Relaxed crystal structures

CaZrN2 (R-3m), relaxed in r2SCAN:
{"group": "R-3m", "cell": {"a": 3.31, "c": 16.788}, "sites": [["Ca", "3a", 0, 0, 0], ["Zr", "3b", 0, 0, 0.5], ["N", "6c", 0, 0, 0.2383]]}
